Relaxed structures: amorphous SiO2/HfO2 with an oxide layer of 50% Pr and 50% V

Each slab has the added oxide between SiO2 below and HfO2 above. Learned potentials melted, quenched and relaxed it. DFT then relaxed only its middle, for up to 12 steps.

A slab (Hf24O112Pr4Si24V4), relaxed in r2SCAN:
168
Lattice="10.5 0 0 0 10.5 0 0 0 30" pbc="T T F"
O 2.996 5.014 5.19
O 5.246 6.572 5.53
O 5.366 3.873 5.591
Si 4.455 5.193 5.893
O 7.318 8.254 6.125
O 0.257 4.085 6.154
O 7.016 1.911 6.329
Si 1.819 4.564 6.257
O 10.146 8.079 6.479
Si 5.887 7.631 6.615
O 3.101 0.407 6.711
O 2.465 3.141 6.778
Si 5.922 2.995 6.851
O 1.563 6.036 6.921
O 4.772 8.794 6.868
Si 8.675 8.676 6.963
O 8.685 10.321 7.012
O 2.119 8.527 7.297
Si 8.118 1.306 7.363
Si 0.922 7.451 7.36
Si 3.418 9.474 7.444
Si 3.167 1.871 7.459
O 9.255 2.443 7.474
O 4.739 2.2 7.607
Si 10.026 3.853 7.607
O 4.248 5.209 7.551
O 6.521 4.073 7.942
O 9.201 5.213 8.008
O 6.17 6.789 7.988
O 8.483 7.932 8.388
Si 5.619 5.339 8.461
O 7.323 1.287 8.778
O 0.644 3.569 8.761
O 2.486 1.594 8.914
Si 9.276 6.598 8.907
O 0.328 7.123 8.853
O 3.622 9.763 9.046
Si 3.396 0.595 9.94
O 5.125 5.536 9.962
O 8.514 6.167 10.238
O 4.989 1.021 10.321
Si 6.672 1.094 10.262
Si 0.961 3.36 10.339
O 0.298 1.935 10.728
O 2.554 3.368 10.795
O 7.388 10.241 10.905
O 7.197 2.442 11.038
O 2.308 0.292 11.144
O 10.109 9.927 11.119
O 0.295 4.564 11.229
Si 4.817 6.106 11.437
Si 0.726 0.588 11.519
Si 7.928 6.403 11.701
Si 8.632 9.58 11.759
O 6.321 6.554 11.964
O 8.458 7.951 12.03
O 3.972 7.298 12.067
O 4.318 4.737 12.19
Si 3.15 3.587 12.299
O 8.014 4.849 12.302
Si 7.68 3.235 12.381
O 1.766 6.385 12.585
Si 0.77 5.09 12.725
O 3.894 2.321 12.968
O 0.485 0.841 13.112
O 8.889 2.44 13.074
O 1.828 3.898 13.212
O 8.587 10.304 13.233
O 6.325 3.258 13.282
O 10.142 5.53 13.727
Si 9.507 1.101 13.797
V 3 6.946 13.754
Si 5.247 2.138 13.859
O 5.831 0.7 13.999
Pr 5.964 5.665 14.359
O 3.412 5.477 14.506
O 4.534 7.721 14.663
O 7.539 7.078 14.762
O 1.976 7.684 14.917
Pr 6.82 9.341 15.055
O 4.975 2.924 15.319
O 9.44 1.199 15.377
O 7.607 4.058 15.516
Pr 9.707 6.901 15.543
O 9.195 9.069 15.731
O 2.372 1.91 15.995
V 6.343 3.508 16.387
Pr 2.858 4.208 16.43
Hf 3.48 8.205 16.456
O 5.021 9.385 16.642
O 0.565 4.884 16.669
O 2.177 9.736 16.72
O 5.54 4.94 16.861
Hf 9.287 0.001 17.109
V 2.219 0.857 17.25
O 3.456 6.328 17.217
O 7.329 10.121 17.251
O 6.661 2.462 17.663
O 0.66 1.192 17.964
O 9.667 6.636 18.099
V 10.431 5.114 18.237
O 6.33 7.314 18.256
O 3.483 1.236 18.389
O 10.039 9.202 18.398
Hf 5.956 9.273 18.491
O 9.214 4.005 18.627
Hf 4.905 6.092 18.708
O 3.922 8.228 18.748
O 3.903 4.037 18.778
O 8.86 1.023 19.036
O 1.27 4.904 19.319
Hf 5.617 2.811 19.377
O 5.703 0.661 19.625
O 6.414 4.725 19.594
Hf 9.501 8.029 19.854
O 7.455 9.124 19.906
Hf 0.213 0.994 20.013
O 0.925 7.602 20.174
O 1.835 10.126 20.155
Hf 3.433 0.777 20.424
O 1.814 2.293 20.388
Hf 2.712 4.112 20.443
Hf 2.756 8.107 20.434
Hf 7.703 0.544 20.535
Hf 8.283 4.229 20.45
O 3.778 6.127 20.577
O 7.052 2.543 20.702
O 9.189 6.018 20.803
O 9.634 2.568 20.98
O 4.257 2.675 20.951
O 4.21 9.531 21.029
O 9.642 9.902 20.971
O 2.994 0.866 22.59
O 8.245 0.866 22.579
O 2.995 4.344 22.588
O 8.246 4.343 22.58
O 3.008 7.854 22.584
O 8.259 7.854 22.575
O 0.275 0.857 22.785
O 5.523 0.856 22.784
O 0.275 4.35 22.786
O 5.524 4.35 22.784
O 0.286 7.853 22.776
O 5.534 7.854 22.772
Hf 4.407 2.604 23.075
Hf 9.659 2.602 23.069
Hf 4.419 6.102 23.066
Hf 9.671 6.101 23.062
Hf 4.419 9.604 23.068
Hf 9.671 9.603 23.06
Hf 1.749 0.854 24.176
Hf 7.002 0.855 24.168
Hf 1.75 4.349 24.175
Hf 7.002 4.349 24.168
Hf 1.757 7.852 24.169
Hf 7.008 7.853 24.16
O 8.296 2.604 24.548
O 3.053 6.102 24.539
O 8.303 6.102 24.53
O 3.053 9.605 24.54
O 8.304 9.606 24.529
O 0.601 2.602 24.598
O 3.045 2.605 24.557
O 5.854 2.604 24.597
O 0.612 6.106 24.593
O 5.863 6.107 24.589
O 0.611 9.6 24.591
O 5.865 9.601 24.59

A slab (Hf24O112Pr4Si24V4), relaxed in r2SCAN:
168
Lattice="10.5 0 0 0 10.5 0 0 0 30" pbc="T T F"
O 10.183 8.895 5.269
O 0.717 1.18 5.492
O 9.416 6.224 5.54
O 10.373 3.712 5.618
O 7.665 4.291 5.89
O 4.187 0.811 5.987
O 5.076 3.48 6.032
Si 9.2 7.764 6.035
Si 0.645 10.102 5.964
O 7.568 8.087 6.089
O 2.205 9.547 6.12
O 2.51 2.918 6.169
Si 9.216 4.729 6.194
Si 0.905 2.618 6.295
O 4.89 8.663 6.442
Si 3.995 2.358 6.561
Si 6.223 4.49 6.638
O 5.842 6.102 6.599
Si 3.746 9.859 6.661
Si 6.169 7.696 6.898
O 10.27 10.38 7.298
O 9.73 7.758 7.57
O 9.373 4.705 7.824
O 0.59 2.769 7.915
O 4.166 2.169 8.181
O 6.368 3.982 8.166
Si 9.988 9.17 8.311
O 3.679 10.112 8.281
O 6.127 0.39 8.463
O 6.428 7.874 8.521
Si 10.389 3.931 8.837
Si 4.596 0.791 8.944
O 0.977 9.071 8.932
O 8.571 9.499 8.988
O 4.904 5.791 9.124
Si 5.377 4.264 9.453
Si 5.182 7.321 9.528
Si 7.341 10.467 9.544
O 1.218 4.525 9.675
O 3.72 8.081 9.661
O 7.884 1.417 10.034
O 9.304 3.538 10.001
Si 2.224 8.795 9.983
O 3.933 3.788 10.056
O 4.565 0.977 10.486
O 6.483 3.716 10.537
Si 7.952 2.914 10.632
Si 2.404 3.831 10.621
O 1.876 2.32 10.816
O 5.963 7.164 10.916
O 1.581 7.574 10.91
O 6.84 9.711 10.924
O 2.288 10.12 10.891
Si 1.939 0.987 11.76
O 2.661 4.595 12.08
O 0.387 0.785 12.291
O 8.013 2.833 12.253
Si 6.214 6.579 12.368
Si 7.299 9.378 12.466
O 8.914 9.509 12.482
Pr 5.125 1.51 12.62
O 7.293 5.393 12.63
V 1.126 7.389 12.561
O 10.301 6.428 12.682
O 2.917 1.208 12.982
O 4.807 6.098 12.958
O 7.027 7.827 13.037
Si 10.211 10.152 13.186
Si 3.366 5.421 13.303
O 0.805 8.918 13.253
Si 7.331 3.86 13.373
O 2.442 6.781 13.498
O 6.513 10.346 13.46
O 5.832 3.415 13.71
O 8.355 4.151 14.56
Pr 8.816 6.302 14.552
O 9.93 10.484 14.728
O 3.387 4.821 14.771
O 4.825 1.047 15.074
O 5.748 8.677 15.539
O 8.357 8.418 15.67
V 5.947 10.396 15.686
O 7.647 0.442 15.846
O 0.376 6.312 15.863
Si 8.947 9.952 15.91
Pr 3.937 3.043 16.134
O 6.977 6.3 16.265
Pr 3.735 6.781 16.72
V 6.974 7.789 16.898
O 9.487 4.396 17.148
O 5.232 4.464 17.126
V 0.429 5.234 17.124
O 1.983 4.411 17.168
O 9.653 9.849 17.312
O 5.577 10.478 17.325
O 2.499 8.562 17.354
O 5.448 7.887 17.896
O 7.968 7.94 18.371
O 7.304 2.861 18.818
O 3.737 3.083 18.847
O 0.515 5.903 18.762
O 3.769 0.431 18.946
Hf 2.114 9.686 18.908
O 0.501 0.503 19.031
O 7.351 5.394 19.022
O 3.778 5.743 18.951
Hf 5.643 4.177 19.059
O 0.387 3.327 19.193
Hf 8.918 4.038 19.197
Hf 5.383 9.609 19.205
Hf 9.276 9.554 19.281
O 7.355 10.43 19.256
Hf 2.184 4.289 19.376
O 0.631 8.483 19.612
O 3.502 8.593 19.932
Hf 7.41 6.798 20.45
Hf 7.294 1.544 20.494
Hf 3.805 1.666 20.541
O 5.854 8.005 20.503
Hf 0.414 1.721 20.574
O 5.58 2.744 20.614
Hf 0.217 6.849 20.59
Hf 4.074 6.861 20.589
O 8.994 2.708 20.711
O 8.997 7.997 20.72
O 2.188 2.93 20.888
O 9.195 5.434 20.867
O 5.622 5.47 20.934
O 2.095 5.781 20.938
O 2.125 0.323 21.015
O 5.492 0.251 20.985
O 9.232 0.263 20.988
O 0.377 1.422 22.649
O 3.872 1.42 22.648
O 7.371 1.418 22.648
O 0.382 6.672 22.647
O 3.87 6.67 22.646
O 7.374 6.666 22.644
O 0.371 4.143 22.841
O 3.868 4.142 22.844
O 7.37 4.14 22.841
O 0.373 9.393 22.846
O 3.873 9.393 22.847
O 7.371 9.39 22.841
Hf 2.122 0.008 23.134
Hf 5.621 0.006 23.133
Hf 9.121 0.004 23.133
Hf 2.12 5.259 23.13
Hf 5.619 5.255 23.126
Hf 9.12 5.255 23.128
Hf 0.371 2.672 24.233
Hf 3.867 2.67 24.233
Hf 7.368 2.668 24.233
Hf 0.374 7.921 24.235
Hf 3.872 7.918 24.233
Hf 7.371 7.916 24.231
O 2.121 1.378 24.606
O 5.619 1.373 24.606
O 9.117 1.373 24.604
O 2.121 6.626 24.607
O 5.622 6.621 24.6
O 9.122 6.623 24.6
O 2.117 3.82 24.66
O 5.62 3.814 24.654
O 9.119 3.816 24.655
O 2.123 9.068 24.663
O 5.623 9.063 24.658
O 9.12 9.065 24.659

A slab (Hf24O112Pr4Si24V4), relaxed in r2SCAN:
168
Lattice="10.5 0 0 0 10.5 0 0 0 30" pbc="T T F"
O 1.71 0.561 5.321
O 2.025 3.406 5.448
O 2.77 6.049 5.71
O 9.518 6.581 5.7
O 8.828 3.955 5.759
O 4.935 7.755 5.823
O 2.35 8.626 5.828
O 10.242 9.147 5.794
Si 1.447 2 6.041
O 10.325 1.927 6.164
Si 1.227 9.735 6.164
O 7.623 1.511 6.269
Si 3.375 7.465 6.279
Si 2.111 4.739 6.424
O 7.717 8.217 6.375
Si 8.882 2.516 6.536
Si 9.522 5.212 6.543
Si 9.323 7.994 6.482
Si 6.15 8.318 6.795
O 0.576 4.932 6.922
O 5.924 9.937 6.887
Si 6.875 0.625 7.435
O 2.175 1.933 7.499
O 3.033 4.495 7.72
O 1.116 10.161 7.753
O 8.635 5.38 7.91
O 3.365 7.484 7.904
O 9.944 7.774 7.989
O 8.842 2.826 8.134
O 5.944 7.46 8.175
O 8.086 10.448 8.28
O 5.98 1.523 8.427
Si 1.67 0.915 8.651
Si 8.258 4.146 8.886
Si 4.543 7.228 8.993
O 6.67 3.954 9.109
Si 3.379 4.413 9.283
O 2.846 0.246 9.507
Si 5.795 2.672 9.55
O 4.265 3.096 9.546
O 4.231 5.753 9.62
Si 10.121 7.971 9.579
O 0.775 1.788 9.68
Si 8.255 10.267 9.888
O 9.619 9.446 10.033
O 1.152 7.799 10.117
O 2.083 4.09 10.225
O 9.028 4.22 10.284
O 4.632 8.19 10.297
O 6.894 9.545 10.392
O 9.178 6.96 10.461
O 8.45 1.1 10.797
Si 1.468 2.71 10.85
Si 2.994 0.274 11.119
O 6.203 2.301 11.071
Si 5.498 9.254 11.158
O 4.575 0.08 11.325
O 2.533 1.756 11.625
Si 1.502 8.097 11.709
Si 9.459 3.93 11.789
O 2.084 9.629 11.811
Si 7.481 1.783 11.914
O 0.333 3.115 11.912
Si 9.297 6.957 12.092
O 8.281 3.081 12.549
O 9.693 5.351 12.548
O 2.428 7.085 12.509
O 0.026 7.969 12.45
O 5.842 8.914 12.696
O 8.019 7.152 12.995
O 7.081 0.769 13.09
Si 6.257 10.038 13.805
O 4.853 0.268 14.357
O 4.857 6.331 14.429
Pr 8.329 5.702 14.72
Pr 2.238 6.719 14.725
O 10.425 6.57 15.123
O 6.948 9.391 15.065
O 3.171 8.818 15.428
O 6.418 4.353 15.478
O 3.236 4.489 15.517
V 4.877 5.182 15.577
V 3.836 10.325 15.699
O 2.632 0.984 16.071
O 8.744 3.892 16.478
O 8.469 7.124 16.632
O 4.894 2.603 16.689
O 0.328 8.8 16.666
O 0.821 2.567 16.768
V 10.264 7.255 16.809
Pr 6.391 8.258 16.95
Hf 3.01 2.963 16.975
O 4.908 6.133 17.008
O 1.297 6.211 17.064
Hf 6.787 3.015 17.163
O 4.715 10.152 17.171
O 8.367 1.681 17.395
V 9.836 3.001 17.49
Pr 1.17 0.214 18.045
O 2.985 4.303 18.537
O 6.401 4.292 18.586
O 10.302 4.252 18.597
O 3.125 1.763 18.715
O 10.192 7.032 18.757
O 6.692 9.705 18.811
O 6.395 1.755 18.985
O 10.04 1.84 19.021
O 6.309 7.055 18.969
Hf 1.347 5.831 19.055
O 3.136 6.848 19.061
O 9.938 9.721 19.137
Hf 4.867 5.683 19.165
Hf 4.727 0.387 19.263
Hf 8.299 0.47 19.345
O 2.814 9.73 19.291
Hf 2.966 3.01 20.447
Hf 6.609 3.196 20.491
Hf 10.113 3.225 20.548
Hf 3.185 8.22 20.528
Hf 9.78 8.155 20.46
Hf 6.601 8.286 20.516
O 8.329 4.124 20.569
O 4.76 4.221 20.586
O 1.339 4.413 20.605
O 4.885 9.453 20.657
O 1.251 7.294 20.831
O 8.206 9.508 20.822
O 4.615 1.65 20.91
O 8.205 1.665 20.948
O 1.323 1.84 20.972
O 4.8 6.921 20.976
O 8.255 6.995 20.969
O 3.011 2.894 22.613
O 6.511 2.901 22.618
O 10.005 2.898 22.607
O 3.019 8.142 22.608
O 6.526 8.149 22.612
O 10.01 8.144 22.603
O 3.018 0.367 22.8
O 6.516 0.371 22.807
O 10.012 0.37 22.797
O 3.016 5.615 22.808
O 6.515 5.622 22.815
O 10.014 5.616 22.804
Hf 1.264 1.482 23.086
Hf 4.766 1.486 23.098
Hf 8.264 1.489 23.092
Hf 1.265 6.729 23.09
Hf 4.766 6.733 23.097
Hf 8.268 6.737 23.094
Hf 3.011 4.144 24.2
Hf 10.011 4.145 24.196
Hf 6.513 4.151 24.204
Hf 3.017 9.396 24.191
Hf 6.521 9.399 24.197
Hf 10.016 9.398 24.186
O 1.267 0.043 24.611
O 4.766 0.043 24.62
O 8.269 0.049 24.618
O 1.256 2.848 24.561
O 4.759 2.851 24.574
O 8.264 2.856 24.57
O 1.263 5.292 24.624
O 4.76 5.295 24.628
O 8.265 5.299 24.625
O 1.265 8.101 24.556
O 4.771 8.102 24.567
O 8.275 8.105 24.569

A slab (Hf24O112Pr4Si24V4), relaxed in r2SCAN:
168
Lattice="10.5 0 0 0 10.5 0 0 0 30" pbc="T T F"
O 8.546 9.016 5.23
O 9.991 1.163 5.427
O 8.214 6.169 5.46
O 1.482 3.083 5.856
O 9.409 3.753 5.873
Si 7.879 7.685 5.994
Si 9.007 10.452 5.982
O 6.736 4.058 6.056
O 2.165 5.665 6.139
O 6.249 7.796 6.149
O 7.59 0.715 6.199
Si 10.462 2.546 6.216
Si 8.198 4.75 6.303
O 3.49 7.952 6.442
O 4.088 3.887 6.476
Si 2.477 4.132 6.624
O 5.176 10.099 6.665
Si 4.969 8.501 6.887
Si 2.273 7.023 7.037
Si 5.566 3.624 7.104
O 0.841 7.789 7.086
Si 6.334 0.602 7.217
O 9.816 9.944 7.307
O 5.664 2.043 7.417
O 8.616 7.689 7.431
O 10.492 2.224 7.799
Si 10.016 8.405 7.808
O 8.33 4.993 7.92
O 2.137 4.033 8.208
O 5.89 4.426 8.503
O 4.992 8.235 8.476
O 6.987 0.029 8.582
O 2.608 6.528 8.562
Si 7.31 4.896 9.184
Si 0.361 1.731 9.291
Si 2.532 5.16 9.314
O 10.276 8.45 9.383
O 1.809 1.02 9.595
O 9.747 0.636 9.663
O 3.974 4.981 9.995
Si 4.585 8.653 10
O 3.119 9.333 10.042
O 7.729 3.692 10.199
O 6.597 5.985 10.222
Si 7.091 10.344 10.211
O 0.241 2.924 10.365
O 1.347 5.293 10.383
Si 9.896 9.689 10.368
O 5.7 9.636 10.625
O 8.34 9.419 10.766
Si 2.177 10.428 10.77
O 5.231 2.822 10.936
Si 5.071 5.86 10.856
O 7.265 1.24 10.956
O 4.527 7.358 10.971
Si 6.869 2.764 11.271
Si 1.041 3.978 11.257
O 0.738 9.826 11.31
O 2.532 3.425 11.656
Si 4.148 3.518 11.925
O 3.058 0.536 11.999
O 4.826 4.999 12.259
O 0.043 4.462 12.425
O 7.103 3.138 12.804
O 4.197 2.599 13.317
Si 3.316 1.193 13.453
O 1.867 1.513 14.116
V 0.153 4.75 14.145
O 4.205 0.296 14.503
O 1.828 5.009 14.457
O 6.421 6.036 14.677
Pr 6.188 3.563 14.819
O 9.778 5.991 14.771
O 10.2 3.302 14.907
O 1.308 9.51 14.881
Si 1.338 0.539 15.323
O 3.789 7.072 15.35
O 4.294 4.677 15.785
V 5.293 6.441 15.862
O 10.455 1.053 16.036
Si 4.205 0.618 16.136
V 2.579 4.705 16.068
O 8.22 4.122 16.178
O 8.34 8.893 16.201
O 5.087 1.945 16.346
O 2.582 0.575 16.452
V 9.277 2.853 16.451
O 2.161 3.237 16.482
Pr 2.368 8.395 16.539
Pr 8.229 6.705 16.584
O 6.005 7.861 16.624
O 8.074 1.618 16.68
Hf 9.157 10.306 17.108
O 6.159 5.462 17.179
O 1.708 5.809 17.159
O 4.694 10.008 17.236
O 0.329 9.158 17.431
O 10.071 3.139 17.928
Pr 6.04 2.063 18.544
Hf 5.873 8.781 18.474
O 7.306 10.322 18.695
O 4.619 3.956 18.862
O 4.7 7.112 18.856
O 7.322 7.245 18.903
O 7.352 3.893 18.995
O 10.008 7.236 18.958
O 2.07 7.543 19.012
O 1.908 0.288 19.148
O 9.832 0.333 19.055
O 1.791 3.792 19.208
Hf 5.922 5.46 19.245
Hf 0.949 5.726 19.17
Hf 0.758 2.007 19.355
Hf 0.644 9.06 19.42
O 4.528 9.277 20.053
O 4.439 1.867 20.277
O 9.796 5.241 20.325
Hf 8.36 0.126 20.539
Hf 3.42 3.748 20.46
Hf 8.586 7.224 20.498
Hf 3.478 7.338 20.506
Hf 3.304 0.276 20.602
Hf 8.503 3.735 20.599
O 9.843 2.243 20.657
O 4.517 5.529 20.825
O 9.717 8.983 20.817
O 7.284 1.891 20.92
O 2.016 5.731 20.89
O 2.013 2.029 21.039
O 7.267 5.56 21.003
O 7.237 8.959 21.012
O 2.071 9.003 21.063
O 3.171 0.262 22.657
O 8.423 0.264 22.665
O 3.17 3.765 22.658
O 8.42 3.767 22.665
O 3.172 7.264 22.657
O 8.423 7.263 22.664
O 0.643 0.269 22.856
O 5.896 0.271 22.856
O 0.642 3.768 22.853
O 5.895 3.77 22.857
O 0.644 7.268 22.855
O 5.896 7.27 22.858
Hf 1.758 2.019 23.141
Hf 7.01 2.019 23.148
Hf 1.759 5.518 23.141
Hf 1.76 9.018 23.142
Hf 7.011 9.019 23.149
Hf 7.01 5.519 23.15
Hf 4.422 0.267 24.242
Hf 9.675 0.268 24.248
Hf 4.423 3.768 24.242
Hf 9.675 3.768 24.247
Hf 4.423 7.268 24.243
Hf 9.675 7.267 24.247
O 3.128 2.017 24.612
O 8.379 2.02 24.621
O 3.13 5.52 24.613
O 8.38 5.52 24.623
O 3.13 9.016 24.614
O 8.381 9.015 24.622
O 0.321 2.019 24.669
O 5.569 2.019 24.67
O 0.323 5.517 24.668
O 5.57 5.518 24.67
O 0.322 9.019 24.668
O 5.569 9.021 24.669

A slab (Hf24O112Pr4Si24V4), relaxed in r2SCAN:
168
Lattice="10.5 0 0 0 10.5 0 0 0 30" pbc="T T F"
O 1.194 2.421 5.271
O 9.444 0.815 5.631
O 3.773 2.955 5.696
O 1.853 4.984 5.654
O 1.628 7.661 5.749
O 5.391 8.342 5.905
O 7.312 9.922 5.93
O 5.031 0.62 6.045
Si 2.246 3.444 5.989
O 3.962 6.274 5.975
O 1.341 10.381 6.05
Si 0.433 1.247 6.093
O 9.752 8.802 6.219
Si 2.404 6.354 6.344
O 6.418 5.698 6.476
Si 0.856 8.887 6.487
Si 5.823 9.786 6.519
Si 8.786 10.09 6.482
Si 4.861 2.137 6.603
O 6.269 3.005 6.615
Si 5.295 6.881 6.619
Si 6.443 4.4 7.468
O 0.125 1.775 7.596
O 2.088 3.343 7.588
O 2.34 6.485 7.973
O 1.108 8.76 8.085
O 5.719 9.681 8.147
O 8.699 10.322 8.098
O 4.353 1.982 8.155
O 5.27 7.155 8.22
O 5.158 4.375 8.464
O 7.704 4.504 8.499
Si 0.986 2.712 8.576
Si 1.553 7.498 8.986
Si 5.941 8.342 9.076
O 0.121 3.906 9.223
O 7.575 8.206 9.227
Si 4.456 3.156 9.277
O 0.299 6.64 9.499
Si 8.412 9.588 9.498
O 1.529 1.709 9.712
O 3.093 3.808 9.852
Si 7.714 4.614 10.135
Si 0.076 5.201 10.193
O 2.387 8.097 10.232
O 9.8 9.413 10.336
O 5.256 8.327 10.526
O 7.441 10.424 10.512
O 5.214 2.542 10.591
O 9.052 5.316 10.709
O 6.387 5.405 10.691
O 7.705 3.12 10.777
O 2.722 0.082 11.326
Si 1.758 1.398 11.27
O 1.256 5.019 11.296
Si 2.642 4.173 11.377
Si 2.439 9.01 11.562
Si 6.431 2.688 11.685
Si 10.18 9.93 11.832
O 0.333 0.908 11.894
O 3.871 5.08 11.898
O 2.347 2.698 12.044
Si 5.473 5.274 12.067
Si 5.206 8.203 12.144
Si 7.306 10.392 12.141
O 0.924 8.901 12.302
O 6.771 1.36 12.529
O 3.617 8.415 12.504
O 6.064 3.904 12.717
O 5.665 6.756 12.741
O 6.232 9.318 12.697
O 8.805 9.973 12.7
O 1.934 5.156 14.058
Pr 1.148 7.532 14.586
O 9.512 3.036 14.706
O 4.507 5.091 14.757
O 9.86 5.924 14.789
O 2.386 9.299 15.149
V 2.949 5.022 15.359
O 4.512 1.524 15.584
V 9.5 4.485 15.586
O 10.197 9.155 15.649
O 5.014 8.593 15.853
Pr 5.831 6.555 16.01
O 7.761 7.868 16.008
O 2.625 6.502 16.213
Hf 3.78 10.072 16.214
O 7.909 4.666 16.322
Pr 10.405 1.585 16.392
V 8.774 9.066 16.544
O 2.831 3.696 16.564
O 8.164 0.19 16.671
O 0.196 4.007 16.76
O 2.287 1.013 16.907
V 4.328 2.445 16.998
O 5.542 3.598 17.17
O 5.081 1.163 18.019
O 8.694 2.375 17.959
O 9.027 8.682 18.229
O 3.515 9.534 18.215
Hf 7.549 4.054 18.285
O 5.87 6.234 18.355
Hf 1.676 4.103 18.454
O 0.566 5.808 18.508
Pr 2.106 7.562 18.499
Hf 7.239 0.735 18.572
O 0.708 2.197 18.58
O 8.4 5.9 18.623
O 6.374 9.328 18.617
O 0.863 9.61 18.581
Hf 2.154 0.652 18.918
O 3.286 2.683 18.876
O 3.155 5.37 18.99
Hf 7.379 7.583 19.043
O 6.68 2.513 19.268
O 8.78 0.486 19.859
Hf 4.756 9.402 19.998
Hf 4.869 2.227 20.111
Hf 9.844 2.302 20.073
O 8.75 4.002 20.083
Hf 9.866 5.839 20.091
Hf 4.703 5.967 20.061
Hf 10.063 9.303 20.096
O 3.625 7.729 20.175
O 3.56 0.529 20.364
O 0.8 4.036 20.443
O 6.085 0.52 20.54
O 0.753 7.601 20.515
O 8.751 7.649 20.482
O 0.746 0.625 20.605
O 5.511 4.175 20.554
O 6.072 7.589 20.586
O 4.838 2.349 22.208
O 10.089 2.35 22.207
O 4.837 5.852 22.207
O 10.087 5.852 22.206
O 4.837 9.35 22.206
O 10.088 9.352 22.205
O 2.116 2.343 22.403
O 7.366 2.345 22.404
O 2.116 5.842 22.402
O 7.366 5.842 22.405
O 2.116 9.343 22.402
O 7.366 9.343 22.402
Hf 1.002 0.593 22.692
Hf 6.253 0.593 22.69
Hf 1.003 4.093 22.691
Hf 6.253 4.095 22.692
Hf 1.004 7.593 22.689
Hf 6.253 7.593 22.691
Hf 3.589 2.342 23.793
Hf 8.84 2.344 23.793
Hf 3.588 5.843 23.792
Hf 8.839 5.843 23.791
Hf 3.589 9.342 23.791
Hf 8.839 9.343 23.791
O 2.444 0.592 24.217
O 4.884 0.595 24.163
O 7.694 0.593 24.215
O 10.135 0.598 24.165
O 2.443 4.092 24.217
O 4.884 4.097 24.164
O 7.694 4.093 24.22
O 10.135 4.099 24.161
O 2.443 7.592 24.215
O 4.884 7.598 24.164
O 7.694 7.593 24.216
O 10.135 7.598 24.162
